Relaxed point defects in SbSe2MgLi5 (Imm2)

Each is one defect in a periodic cell, named by the atoms that it adds and removes. Nearby atoms may have rearranged, and its site needn't be the most stable one. Unless it was free, the lattice is the bulk crystal's, which may come from another functional.

Se in place of one Li atom (Li29Mg6Sb6Se13, charge -1), loosely relaxed in r2SCAN+rVV10:
54
Lattice="-6.683 -6.5337 -3.1163 -8.9106 0 6.2325 -2.2277 6.5337 -9.3488" pbc="T T T"
Mg -10.976 0.122 -10.861
Se -6.505 2.218 -9.219
Li -8.929 2.257 -8.163
Li -11.263 0.115 -7.756
Li -6.644 0.096 -7.775
Li -4.419 2.295 -7.816
Li -8.89 -2.134 -7.664
Li -6.589 4.282 -7.74
Se -8.856 4.324 -6.39
Sb -8.958 0.156 -6.261
Sb -13.508 0.051 -6.159
Sb -4.405 0.098 -6.222
Se -4.439 4.441 -6.108
Li -11.143 3.917 -5.275
Li -6.708 -4.053 -4.745
Mg -6.692 0.212 -4.686
Li -6.661 4.398 -4.698
Li -9.04 6.373 -4.693
Li -13.408 -2.187 -4.571
Li -8.904 -2.108 -4.602
Mg -11.191 0.022 -4.643
Mg -15.814 0.12 -4.608
Li -13.439 2.332 -4.574
Li -8.868 2.384 -4.619
Li -4.408 2.365 -4.588
Se -6.701 -1.85 -3.223
Sb -11.154 5.457 -3.178
Se -11.141 -2.154 -3.123
Se -11.097 2.161 -3.132
Se -2.192 2.213 -3.071
Se -6.656 2.326 -3.112
Se -15.579 -2.129 -3.001
Se -6.702 -5.028 -2.526
Li -8.703 -2.368 -1.582
Li -11.1 -0.021 -1.593
Li -6.619 0.137 -1.607
Li -8.853 2.289 -1.62
Li -4.391 2.271 -1.553
Li -11.172 -4.229 -1.486
Li -4.72 -2.353 -1.542
Li -13.385 -2.185 -1.538
Li -2.177 -0.213 -1.546
Li -11.12 3.944 -1.058
Se -13.461 -4.347 0.019
Sb -8.882 0.046 -0.028
Sb -4.381 0.029 0.023
Se -9.171 -4.34 0.111
Li -8.995 -2.246 1.417
Li -11.289 -4.315 1.539
Li -13.409 -2.165 1.6
Mg -11.106 0.044 1.622
Mg -6.649 0.021 1.581
Li -8.912 2.298 1.61
Se -11.22 -2.2 3.011

Se in place of one Li atom (Li29Mg6Sb6Se13, charge -3), loosely relaxed in r2SCAN+rVV10:
54
Lattice="-6.683 -6.5337 -3.1163 -8.9106 0 6.2325 -2.2277 6.5337 -9.3488" pbc="T T T"
Se -6.078 2.172 -9.06
Li -8.763 2.264 -8.244
Li -6.558 0.016 -7.877
Li -8.894 -2.169 -7.831
Li -11.32 0.142 -7.814
Li -6.425 4.282 -7.764
Li -4.097 2.26 -7.731
Sb -8.952 0.139 -6.388
Se -8.811 4.28 -6.398
Se -4.353 4.47 -6.193
Sb -13.524 0.013 -6.127
Li -11.087 3.952 -5.035
Mg -6.683 0.25 -4.844
Li -8.95 6.384 -4.766
Li -8.857 -2.161 -4.733
Mg -11.154 -0.036 -4.701
Mg -15.971 0.452 -4.718
Li -8.848 2.332 -4.665
Li -4.378 2.355 -4.661
Li -6.626 4.399 -4.74
Li -13.478 -2.199 -4.584
Li -13.283 2.304 -4.552
Li -6.681 -4.391 -3.953
Sb -11.157 5.96 -3.453
Se -6.735 -1.772 -3.426
Se -11.184 -2.209 -3.204
Se -10.951 2.049 -3.152
Se -6.655 2.304 -3.175
Se -15.628 -2.197 -3.082
Se -2.286 2.187 -3.123
Li -6.626 0.067 -1.672
Mg -8.604 -6.127 -1.583
Li -13.441 -2.241 -1.586
Li -2.302 -0.186 -1.589
Li -11.036 -0.13 -1.649
Li -8.864 2.215 -1.585
Li -4.427 2.233 -1.606
Li -11.322 -4.23 -1.489
Li -11.048 4.238 -1.484
Se -6.705 -4.336 -1.357
Li -8.486 -2.57 -1.442
Li -4.905 -2.533 -1.389
Se -13.55 -4.358 0.012
Sb -13.239 0.032 -0.025
Sb -8.876 -0.046 -0.009
Sb -4.415 0.027 0.023
Se -9.596 -4.368 0.215
Li -9.021 -2.358 1.509
Li -11.518 -4.334 1.636
Li -13.459 -2.178 1.583
Mg -11.102 -0.034 1.645
Mg -6.661 -0.011 1.588
Li -8.982 2.262 1.69
Se -11.245 -2.233 3.069

Se in place of one Li atom (Li29Mg6Sb6Se13, charge +2, atomic moments summing to 0.5 μB), loosely relaxed in r2SCAN+rVV10:
54
Lattice="-6.683 -6.5337 -3.1163 -8.9106 0 6.2325 -2.2277 6.5337 -9.3488" pbc="T T T"
Mg -10.951 0.036 -10.581
Se -6.691 2.207 -9.374
Sb -2.309 6.494 -9.326
Li -8.917 -2.19 -7.862
Li -8.893 2.205 -7.866
Li -4.423 2.23 -7.877
Li -15.626 0.001 -7.764
Li -6.662 -0.005 -7.823
Li -11.137 0.019 -7.687
Li -6.658 4.138 -7.674
Se -8.942 4.373 -6.287
Sb -13.408 0.048 -6.225
Sb -8.837 0.003 -6.227
Se -4.45 4.361 -6.24
Li -6.713 -4.396 -4.783
Li -6.687 4.418 -4.765
Li -8.878 -2.302 -4.701
Li -13.366 -2.245 -4.704
Mg -11.109 -0.005 -4.687
Li -8.868 2.293 -4.699
Li -4.492 2.336 -4.707
Li -11.155 4.255 -4.688
Mg -15.621 -0.004 -4.603
Li -13.373 2.272 -4.613
Mg -6.65 0.007 -4.488
Se -6.634 -2.354 -3.311
Se -6.667 2.361 -3.308
Se -15.587 -2.214 -3.161
Se -11.117 -2.216 -3.184
Se -11.112 2.157 -3.162
Se -2.268 2.179 -3.139
Li -8.82 -2.241 -1.763
Li -11.231 -0.019 -1.777
Li -8.829 2.269 -1.75
Li -4.502 -2.286 -1.72
Li -13.366 -2.235 -1.696
Li -4.534 2.27 -1.725
Li -6.648 -4.227 -1.57
Li -2.159 -0.011 -1.638
Li -11.107 -4.133 -1.461
Li -11.122 4.177 -1.533
Se -6.709 -0.003 -0.929
Se -13.394 -4.368 -0.093
Se -8.91 -4.264 -0.001
Sb -13.303 -0.013 -0.03
Sb -9.142 0.005 0.04
Sb -4.283 -0.018 0.081
Li -11.16 -4.317 1.511
Li -13.405 -2.343 1.505
Li -8.976 2.394 1.645
Li -8.954 -2.352 1.704
Mg -6.701 -0.01 1.747
Mg -11.358 -0.016 1.817
Se -11.147 -2.206 3.118

Se in place of one Li atom (Li29Mg6Sb6Se13, charge -2, atomic moments summing to 0.5 μB), loosely relaxed in r2SCAN+rVV10:
54
Lattice="-6.683 -6.5337 -3.1163 -8.9106 0 6.2325 -2.2277 6.5337 -9.3488" pbc="T T T"
Se -6.195 2.196 -9.074
Li -8.876 2.173 -8.385
Li -8.892 -2.139 -7.793
Li -11.287 0.136 -7.774
Li -6.577 0.061 -7.8
Li -4.19 2.277 -7.735
Li -6.515 4.271 -7.737
Se -8.837 4.304 -6.378
Sb -8.941 0.156 -6.338
Se -4.369 4.476 -6.187
Sb -13.493 0.037 -6.136
Li -11.093 3.911 -5.111
Mg -6.68 0.234 -4.778
Li -8.915 6.411 -4.76
Li -8.871 -2.138 -4.68
Mg -11.155 -0.003 -4.669
Li -8.836 2.352 -4.656
Li -6.637 4.402 -4.726
Li -13.429 -2.196 -4.594
Mg -15.832 0.243 -4.612
Li -4.376 2.364 -4.626
Li -13.336 2.33 -4.541
Li -6.698 -4.379 -4.308
Se -6.713 -1.81 -3.358
Sb -11.167 5.938 -3.437
Se -11.174 -2.183 -3.176
Se -6.645 2.317 -3.154
Se -15.625 -2.135 -3.089
Se -10.994 2.128 -3.145
Se -2.231 2.201 -3.088
Se -6.703 -4.664 -1.65
Li -6.628 0.089 -1.654
Li -13.407 -2.197 -1.575
Li -2.336 -0.151 -1.603
Li -11.054 -0.095 -1.623
Li -8.861 2.24 -1.6
Li -4.421 2.25 -1.577
Mg -8.743 -6.282 -1.526
Li -11.27 -4.215 -1.468
Li -8.456 -2.61 -1.491
Li -4.928 -2.575 -1.447
Li -11.083 4.197 -1.437
Se -13.526 -4.337 0.036
Sb -8.874 -0.02 -0.018
Sb -4.432 0.016 0.032
Sb -13.252 0.061 0.005
Se -9.465 -4.343 0.221
Li -9.003 -2.301 1.502
Li -11.437 -4.295 1.634
Li -13.431 -2.162 1.612
Mg -11.075 -0.004 1.639
Mg -6.673 0.013 1.601
Li -8.953 2.285 1.663
Se -11.205 -2.204 3.081

Se in place of one Mg atom (Li30Mg5Sb6Se13, charge +2), relaxed in r2SCAN+rVV10:
54
Lattice="-6.683 -6.5337 -3.1163 -8.9106 0 6.2325 -2.2277 6.5337 -9.3488" pbc="T T T"
Mg -11.117 0.011 -10.729
Se -6.676 2.193 -9.369
Li -8.92 -2.225 -7.87
Li -8.911 2.141 -7.874
Li -4.437 2.258 -7.857
Li -11.164 -0.007 -7.77
Li -6.644 0.009 -7.832
Li -6.734 4.132 -7.636
Sb -13.418 0.002 -6.265
Sb -8.876 -0.036 -6.248
Se -8.929 4.084 -6.195
Se -4.483 4.348 -6.231
Li -6.647 -4.262 -4.672
Li -13.382 -2.25 -4.651
Mg -11.148 -0.014 -4.709
Mg -6.639 0.001 -4.671
Li -11.093 4.242 -4.658
Li -6.722 4.278 -4.693
Li -8.88 -2.265 -4.649
Mg -15.622 0 -4.639
Li -8.89 2.135 -4.556
Li -13.359 2.243 -4.628
Li -4.443 2.309 -4.644
Se -15.598 -2.193 -3.143
Se -11.107 -2.187 -3.142
Se -6.64 -2.152 -3.094
Se -11.107 2.137 -3.107
Se -6.656 2.158 -3.11
Se -2.231 2.181 -3.092
Li -11.252 -0.017 -1.767
Li -8.871 -2.303 -1.687
Li -6.666 0.02 -1.709
Li -2.086 0.006 -1.679
Li -8.878 2.322 -1.66
Li -4.467 2.318 -1.674
Li -4.451 -2.327 -1.63
Li -13.379 -2.164 -1.65
Li -6.683 -4.249 -1.506
Li -11.158 4.239 -1.517
Li -11.207 -4.132 -1.41
Se -8.948 -4.306 -0.013
Se -13.406 -4.085 0.035
Sb -13.26 0.025 -0.001
Sb -8.864 0.011 0.016
Sb -4.488 0.005 0.03
Sb -0.069 0 0.003
Se -6.675 -0.006 1.39
Li -11.189 -4.276 1.539
Li -8.873 -2.385 1.724
Li -13.332 -2.169 1.698
Mg -11.135 0.011 1.697
Li -8.883 2.407 1.708
Se -11.116 -2.161 3.16
Li -6.722 -0.004 4.461

Se in place of one Mg atom (Li30Mg5Sb6Se13, charge -2), loosely relaxed in r2SCAN+rVV10:
54
Lattice="-6.683 -6.5337 -3.1163 -8.9106 0 6.2325 -2.2277 6.5337 -9.3488" pbc="T T T"
Se -6.731 2.149 -9.347
Li -11.134 -0.012 -7.85
Li -8.795 -2.439 -7.801
Li -6.73 -0.004 -7.822
Li -8.914 2.112 -7.754
Li -4.473 2.243 -7.819
Li -6.632 4.191 -7.594
Sb -13.377 0.06 -6.282
Se -4.373 4.354 -6.267
Sb -8.949 -0.152 -6.204
Sb -4.552 0.098 -6.142
Se -8.617 3.987 -6.088
Li -11.126 4.487 -5.272
Mg -15.643 0.021 -4.735
Li -9 -2.365 -4.569
Li -13.416 -2.198 -4.618
Mg -11.19 -0.03 -4.631
Mg -6.779 -0.004 -4.573
Li -8.962 2.148 -4.564
Li -13.435 2.322 -4.61
Li -4.564 2.332 -4.56
Li -6.665 4.268 -4.623
Se -15.594 -2.112 -3.174
Se -11.232 -2.17 -3.064
Se -6.796 -2.158 -3.075
Se -11.196 2.135 -3.114
Se -6.769 2.17 -3.024
Se -2.604 2.187 -2.979
Li -6.697 -4.305 -1.627
Li -8.924 -2.357 -1.563
Li -11.385 0.01 -1.558
Li -6.676 -0.011 -1.574
Li -8.978 2.373 -1.565
Li -11.154 4.296 -1.629
Li -13.447 -2.156 -1.472
Li -2.494 0.023 -1.47
Li -4.628 2.188 -1.454
Li -4.624 -2.194 -1.446
Li -11.089 -4.238 -1.322
Sb -9.05 0.007 -0.275
Se -8.79 -4.394 -0.037
Se -13.061 -4.003 0.162
Sb -4.721 -0.008 0.261
Li -15.585 -4.51 0.892
Li -7.051 -1.425 1.164
Li -7.039 1.401 1.18
Mg -2.242 0 1.55
Li -10.981 -4.024 1.627
Li -13.481 -2.213 1.751
Mg -11.243 0 1.773
Se -8.742 -0.003 2.313
Se -11.496 -2.137 3.329
Li -6.531 0.023 4.136
Sb -8.937 0.001 6.089

Se in place of one Mg atom (Li30Mg5Sb6Se13, charge -4), loosely relaxed in r2SCAN+rVV10:
54
Lattice="-6.683 -6.5337 -3.1163 -8.9106 0 6.2325 -2.2277 6.5337 -9.3488" pbc="T T T"
Sb -9.029 0.017 -12.291
Se -6.693 2.164 -9.334
Li -8.792 -2.475 -7.772
Li -11.149 0.001 -7.81
Li -6.68 -0.008 -7.798
Li -8.896 2.093 -7.777
Li -4.489 2.265 -7.819
Li -6.69 4.204 -7.652
Sb -13.424 0.042 -6.3
Sb -8.942 -0.166 -6.219
Sb -4.474 0.11 -6.156
Se -4.438 4.334 -6.188
Se -8.581 3.905 -6.131
Li -11.102 4.555 -5.008
Li -13.434 -2.256 -4.669
Mg -15.644 0.012 -4.676
Mg -11.21 -0.013 -4.658
Li -13.453 2.355 -4.671
Li -6.644 4.223 -4.666
Li -9.002 -2.393 -4.62
Mg -6.727 -0.034 -4.603
Li -8.945 2.107 -4.579
Li -4.539 2.29 -4.555
Se -11.299 -2.211 -3.197
Se -6.725 -2.236 -3.155
Se -15.579 -2.143 -3.163
Se -11.286 2.244 -3.235
Se -6.734 2.163 -3.094
Se -2.592 2.174 -3.005
Li -8.964 -2.277 -1.698
Li -11.363 0.04 -1.706
Li -9.01 2.329 -1.688
Li -6.741 -0.043 -1.582
Li -6.736 -4.275 -1.485
Li -13.42 -2.15 -1.52
Li -4.593 -2.161 -1.476
Li -2.358 0.04 -1.507
Li -4.632 2.128 -1.509
Li -11.198 4.315 -1.487
Mg -9.037 -6.505 -1.441
Li -11.136 -4.196 -1.409
Sb -9.099 0.026 -0.568
Se -8.859 -4.314 0.039
Se -12.997 -3.932 0.121
Sb -4.74 -0.001 0.268
Li -15.428 -4.532 1.197
Li -7.538 -1.436 1.25
Li -7.329 1.27 1.246
Li -10.976 -3.978 1.612
Mg -10.819 0.02 1.644
Li -13.375 -2.143 1.704
Se -8.61 -0.005 2.896
Se -11.474 -2.118 3.31
Li -6.355 0.012 3.856

Se in place of one Mg atom (Li30Mg5Sb6Se13, charge +1, atomic moments summing to 0.5 μB), loosely relaxed in r2SCAN+rVV10:
54
Lattice="-6.683 -6.5337 -3.1163 -8.9106 0 6.2325 -2.2277 6.5337 -9.3488" pbc="T T T"
Mg -11.099 0.026 -10.699
Se -6.691 2.207 -9.344
Li -8.883 -2.258 -7.86
Li -6.653 0.008 -7.819
Li -8.915 2.165 -7.76
Li -4.481 2.296 -7.842
Li -11.165 -0.006 -7.746
Li -6.825 4.238 -7.632
Sb -8.868 -0.088 -6.228
Sb -13.431 0.004 -6.245
Se -4.494 4.372 -6.218
Se -8.923 4.111 -6.076
Mg -11.156 -0.034 -4.702
Li -6.768 4.268 -4.665
Li -6.596 -4.245 -4.642
Li -13.386 -2.26 -4.623
Li -8.871 -2.292 -4.624
Mg -15.622 0.006 -4.624
Mg -6.648 -0.004 -4.646
Li -8.907 2.138 -4.602
Li -13.346 2.252 -4.627
Li -4.447 2.335 -4.639
Li -11.057 4.242 -4.645
Se -15.591 -2.201 -3.127
Se -11.146 -2.223 -3.136
Se -6.655 -2.146 -3.061
Se -11.15 2.135 -3.115
Se -6.65 2.15 -3.091
Se -2.19 2.185 -3.111
Li -11.304 -0.023 -1.793
Li -8.941 -2.327 -1.675
Li -4.409 -2.33 -1.663
Li -6.664 0.019 -1.694
Li -2.028 0.008 -1.718
Li -8.917 2.334 -1.694
Li -4.429 2.31 -1.696
Li -6.69 -4.235 -1.461
Li -13.388 -2.196 -1.541
Li -11.173 4.243 -1.506
Li -11.294 -4.247 -1.402
Sb -8.988 0.023 -0.123
Sb -4.334 0.003 -0.101
Se -8.947 -4.306 0.026
Sb -0.062 0.006 0.026
Sb -13.286 0.079 0.003
Se -13.395 -4.119 0.145
Se -6.67 -0.032 1.031
Li -11.192 -4.252 1.559
Li -13.326 -2.168 1.65
Li -8.779 -2.292 1.72
Mg -11.139 0.017 1.693
Li -8.787 2.31 1.705
Se -11.07 -2.151 3.142
Li -6.703 0 4.344

Se in place of one Mg atom (Li30Mg5Sb6Se13, charge -3, atomic moments summing to 0.5 μB), loosely relaxed in r2SCAN+rVV10:
54
Lattice="-6.683 -6.5337 -3.1163 -8.9106 0 6.2325 -2.2277 6.5337 -9.3488" pbc="T T T"
Se -6.718 2.157 -9.336
Li -8.8 -2.451 -7.79
Li -11.143 -0.006 -7.837
Li -6.712 -0.008 -7.808
Li -8.913 2.113 -7.761
Li -4.477 2.248 -7.819
Li -6.653 4.202 -7.614
Sb -13.393 0.053 -6.285
Sb -8.946 -0.153 -6.207
Sb -4.52 0.101 -6.153
Se -4.397 4.348 -6.239
Se -8.594 3.955 -6.099
Li -11.123 4.529 -5.213
Mg -15.639 0.016 -4.698
Li -9.011 -2.374 -4.586
Li -13.423 -2.224 -4.634
Mg -11.203 -0.023 -4.63
Mg -6.76 -0.018 -4.586
Li -8.959 2.136 -4.566
Li -13.44 2.339 -4.631
Li -4.555 2.309 -4.558
Li -6.65 4.259 -4.641
Se -15.59 -2.13 -3.164
Se -11.244 2.185 -3.165
Se -11.268 -2.198 -3.118
Se -6.764 -2.197 -3.117
Se -6.751 2.17 -3.058
Se -2.604 2.186 -2.988
Li -6.708 -4.298 -1.574
Li -8.933 -2.322 -1.618
Li -11.356 0.017 -1.618
Li -6.713 -0.027 -1.587
Li -8.992 2.337 -1.618
Li -11.163 4.301 -1.58
Mg -8.951 -6.528 -1.534
Li -13.433 -2.159 -1.486
Li -4.616 -2.187 -1.467
Li -2.454 0.026 -1.497
Li -4.635 2.163 -1.48
Li -11.104 -4.235 -1.356
Sb -9.055 0.004 -0.411
Se -8.817 -4.377 -0.02
Sb -0.058 0.009 -0.025
Se -13.021 -3.974 0.153
Sb -4.723 -0.012 0.252
Li -15.555 -4.509 0.983
Li -7.18 -1.381 1.205
Li -7.144 1.351 1.218
Li -10.97 -4.009 1.621
Li -13.436 -2.183 1.73
Mg -11.06 0.005 1.693
Se -8.669 0.003 2.6
Se -11.49 -2.132 3.319
Li -6.575 0.027 4.128

Sb in place of one Li atom (Li29Mg6Sb7Se12, charge +2), loosely relaxed in r2SCAN+rVV10:
54
Lattice="-6.683 -6.5337 -3.1163 -8.9106 0 6.2325 -2.2277 6.5337 -9.3488" pbc="T T T"
Mg -11.022 0.012 -10.715
Se -6.683 2.186 -9.358
Sb -2.257 6.502 -9.34
Li -8.918 -2.189 -7.858
Li -4.443 2.226 -7.861
Li -6.683 0.004 -7.81
Li -8.898 2.206 -7.848
Li -15.603 -0.003 -7.749
Li -11.153 0.019 -7.735
Li -6.695 4.157 -7.716
Se -8.92 4.357 -6.256
Se -4.478 4.363 -6.259
Sb -13.379 0.034 -6.209
Sb -8.904 0.009 -6.213
Li -6.691 -4.461 -4.828
Li -6.693 4.472 -4.81
Li -8.892 -2.286 -4.685
Li -8.924 2.302 -4.671
Li -4.449 2.334 -4.7
Li -11.139 4.28 -4.69
Li -13.372 -2.197 -4.613
Mg -15.61 -0.001 -4.612
Mg -11.128 0.001 -4.64
Mg -6.66 0.007 -4.636
Li -13.342 2.263 -4.611
Se -6.628 -2.426 -3.252
Se -2.243 2.184 -3.15
Se -6.665 2.432 -3.231
Se -15.603 -2.184 -3.127
Se -11.119 -2.191 -3.128
Se -11.122 2.169 -3.125
Li -4.393 -2.357 -1.671
Li -8.943 -2.338 -1.67
Li -8.96 2.348 -1.659
Li -4.409 2.342 -1.662
Li -13.378 -2.22 -1.636
Li -11.174 0 -1.64
Li -2.188 -0.018 -1.583
Li -6.656 -4.3 -1.508
Li -11.176 -4.185 -1.471
Sb -6.713 0.015 -1.507
Li -11.158 4.226 -1.526
Se -13.39 -4.362 -0.051
Se -8.936 -4.33 -0.007
Sb -13.34 -0.002 -0.01
Sb -4.418 -0.013 0.04
Sb -8.976 -0.011 0.055
Li -11.158 -4.325 1.525
Li -13.352 -2.329 1.528
Li -8.926 2.372 1.615
Li -8.909 -2.362 1.676
Mg -11.282 -0.007 1.727
Mg -6.695 -0.013 1.74
Se -11.119 -2.195 3.099

Sb in place of one Li atom (Li29Mg6Sb7Se12, charge -2), loosely relaxed in r2SCAN+rVV10:
54
Lattice="-6.683 -6.5337 -3.1163 -8.9106 0 6.2325 -2.2277 6.5337 -9.3488" pbc="T T T"
Li -8.915 1.928 -9.792
Se -6.321 2.169 -9.584
Li -10.967 0.158 -7.883
Li -4.374 2.233 -7.944
Li -6.771 0.286 -7.834
Li -6.987 3.914 -7.76
Sb -8.885 1.822 -6.694
Sb -8.854 -1.043 -6.46
Se -4.51 4.287 -6.414
Sb -13.212 0.045 -6.312
Sb -4.49 0.062 -6.265
Se -8.927 4.896 -5.955
Li -2.262 3.787 -5.239
Mg -10.83 0.171 -4.872
Mg -6.903 0.082 -4.822
Li -13.16 2.282 -4.757
Li -6.596 4.449 -4.848
Li -6.713 -4.221 -4.714
Li -13.272 -2.224 -4.742
Mg -15.451 0.006 -4.716
Li -4.561 2.281 -4.657
Li -11.152 4.539 -4.72
Li -8.943 -2.541 -4.35
Li -8.872 2.865 -4.322
Se -15.527 -2.236 -3.308
Se -11.169 -2.136 -3.166
Se -6.705 -2.113 -3.158
Se -2.255 2.018 -3.137
Se -11.031 2.212 -3.113
Se -6.678 2.201 -3.138
Sb -6.706 -6.349 -2.983
Li -11.256 -4.213 -1.681
Li -4.509 -2.331 -1.691
Li -13.42 -2.111 -1.676
Li -6.723 -0.03 -1.668
Li -11.105 4.344 -1.688
Li -8.882 -2.276 -1.585
Li -11.142 0.012 -1.63
Li -2.252 -0.046 -1.565
Li -8.847 2.169 -1.579
Li -4.513 2.177 -1.643
Se -9.26 -4.345 -0.21
Se -13.447 -4.172 -0.057
Sb -4.558 -0.082 -0.065
Sb -8.908 -0.05 0.003
Li -11.165 -4.232 1.437
Li -13.365 -6.161 1.65
Li -13.473 -2.16 1.577
Mg -11.149 -0.089 1.57
Mg -2.375 -0.012 1.551
Mg -6.707 0.138 1.624
Li -8.903 2.294 1.592
Li -8.608 -2.591 1.659
Se -11.115 -2.187 3.089

Sb in place of one Li atom (Li29Mg6Sb7Se12, charge -4), loosely relaxed in r2SCAN+rVV10:
54
Lattice="-6.683 -6.5337 -3.1163 -8.9106 0 6.2325 -2.2277 6.5337 -9.3488" pbc="T T T"
Sb -8.976 0.161 -12.192
Mg -11.276 -0.011 -10.683
Se -5.746 2.058 -9.656
Li -6.298 3.864 -8.066
Sb -8.741 2.704 -8.026
Li -8.849 -2.293 -7.942
Li -6.912 0.794 -7.664
Li -10.713 0.927 -7.637
Sb -13.193 -0.05 -6.399
Se -4.343 4.213 -6.343
Sb -4.463 0.058 -6.188
Sb -8.879 -0.452 -6.058
Se -9.162 4.989 -5.511
Li -9.128 2.385 -5.348
Li -12.855 2.215 -4.958
Li -6.768 4.329 -4.986
Li -13.347 -2.297 -4.758
Li -6.752 -4.262 -4.663
Mg -11.086 -0.125 -4.64
Mg -15.413 0.005 -4.648
Mg -6.733 -0.049 -4.572
Li -4.453 2.311 -4.626
Li -11.251 4.496 -4.493
Li -8.963 -2.507 -4.446
Se -15.541 -2.278 -3.252
Se -10.876 2.128 -3.191
Se -11.304 -2.252 -3.104
Se -6.566 2.135 -3.122
Se -2.225 2.079 -3.108
Se -6.725 -2.231 -3.016
Li -12.979 2.142 -1.683
Li -8.785 2.153 -1.726
Li -11.687 -4.455 -1.609
Li -13.539 -2.118 -1.557
Li -11.112 -0.058 -1.554
Li -6.665 -0.049 -1.557
Li -4.462 2.12 -1.608
Li -4.507 -2.491 -1.522
Li -9.114 -2.238 -1.55
Li -2.191 -0.026 -1.523
Li -11.045 4.279 -1.544
Li -7.098 -4.217 -1.193
Se -9.651 -4.305 -0.278
Sb -4.433 -0.13 -0.047
Sb -8.879 -0.024 0.018
Se -13.594 -4.111 0.094
Li -11.373 -4.253 1.438
Mg -6.611 -1.1 1.375
Li -8.953 -2.601 1.596
Mg -11.098 -0.052 1.597
Li -8.838 2.201 1.608
Li -13.436 -2.187 1.662
Li -13.455 -6.011 1.773
Se -11.142 -2.172 3.091

Sb in place of one Li atom (Li29Mg6Sb7Se12, charge +1, atomic moments summing to 0.4 μB), loosely relaxed in r2SCAN+rVV10:
54
Lattice="-6.683 -6.5337 -3.1163 -8.9106 0 6.2325 -2.2277 6.5337 -9.3488" pbc="T T T"
Mg -10.996 0.033 -10.713
Se -6.693 2.164 -9.363
Li -8.896 2.184 -7.855
Li -4.44 2.198 -7.854
Li -8.917 -2.198 -7.84
Li -15.601 0.011 -7.758
Li -6.691 -0.013 -7.791
Li -11.124 0.033 -7.723
Li -6.676 4.123 -7.715
Se -8.933 4.347 -6.262
Se -4.434 4.374 -6.273
Sb -8.877 -0.008 -6.19
Sb -13.377 0.059 -6.212
Li -6.676 4.534 -4.867
Li -6.693 -4.431 -4.801
Li -13.366 -2.256 -4.685
Li -8.857 -2.307 -4.675
Li -8.896 2.306 -4.697
Li -4.458 2.336 -4.743
Li -11.148 4.263 -4.691
Mg -15.602 -0.019 -4.615
Mg -11.121 -0.014 -4.639
Li -13.382 2.284 -4.608
Mg -6.666 -0.01 -4.502
Se -6.651 2.512 -3.445
Se -6.645 -2.422 -3.294
Se -15.6 -2.208 -3.137
Se -11.114 -2.203 -3.141
Se -11.13 2.154 -3.122
Se -2.264 2.173 -3.142
Sb -11.156 6.482 -3.114
Li -8.822 -2.254 -1.688
Li -4.505 -2.287 -1.683
Li -13.367 -2.248 -1.651
Li -4.402 2.324 -1.659
Li -6.646 -4.278 -1.564
Li -11.2 -0.032 -1.623
Li -2.186 -0.033 -1.579
Li -8.987 2.309 -1.638
Li -11.112 -4.211 -1.497
Li -11.154 4.222 -1.532
Sb -6.722 0.41 -1.316
Se -13.366 -4.381 -0.067
Se -8.897 -4.321 0.001
Sb -13.378 -0.027 0.002
Sb -9.076 -0.089 0.127
Sb -4.334 -0.08 0.108
Li -11.159 -4.309 1.508
Li -13.414 -2.356 1.526
Li -8.948 2.315 1.608
Li -8.932 -2.38 1.695
Mg -11.33 -0.016 1.742
Mg -6.699 -0.039 1.73
Se -11.152 -2.206 3.117

Sb in place of one Li atom (Li29Mg6Sb7Se12, charge -1, atomic moments summing to 0.5 μB), loosely relaxed in r2SCAN+rVV10:
54
Lattice="-6.683 -6.5337 -3.1163 -8.9106 0 6.2325 -2.2277 6.5337 -9.3488" pbc="T T T"
Se -6.331 2.176 -9.568
Li -11.079 -0.018 -7.928
Li -6.769 0.212 -7.865
Li -4.381 2.247 -7.93
Li -6.971 4.002 -7.822
Sb -9.09 1.832 -6.865
Sb -8.818 -0.907 -6.36
Se -4.469 4.324 -6.365
Sb -13.226 0.024 -6.294
Sb -4.493 0.052 -6.273
Se -8.897 4.817 -5.998
Li -2.218 3.866 -5.16
Mg -10.898 0.119 -4.778
Li -13.166 2.288 -4.754
Li -6.607 4.429 -4.83
Li -6.683 -4.245 -4.728
Li -13.308 -2.24 -4.723
Mg -15.461 0.008 -4.705
Mg -6.752 -0.026 -4.673
Li -4.543 2.285 -4.679
Li -11.155 4.521 -4.731
Li -8.944 2.825 -4.358
Li -8.962 -2.596 -4.322
Se -15.541 -2.205 -3.262
Se -11.183 -2.152 -3.154
Se -6.719 2.19 -3.202
Se -6.683 -2.186 -3.107
Se -2.262 2.101 -3.14
Se -11.054 2.203 -3.111
Sb -6.71 -6.364 -3.013
Li -4.438 -2.311 -1.681
Li -13.404 -2.134 -1.667
Li -4.536 2.177 -1.662
Li -11.096 4.337 -1.668
Li -11.23 -4.218 -1.639
Li -8.911 -2.261 -1.559
Li -11.139 0.012 -1.613
Li -6.731 -0.044 -1.633
Li -2.241 -0.012 -1.585
Li -8.873 2.19 -1.584
Li -6.651 -4.495 -0.761
Se -9.181 -4.359 -0.155
Sb -4.538 -0.069 -0.07
Se -13.419 -4.188 -0.047
Sb -8.899 -0.026 0.007
Li -11.133 -4.252 1.461
Mg -2.337 -0.004 1.545
Li -13.349 -6.208 1.63
Li -8.739 -2.405 1.634
Li -13.408 -2.198 1.582
Mg -11.151 -0.043 1.577
Mg -6.689 0.144 1.62
Li -8.885 2.297 1.594
Se -11.101 -2.169 3.074
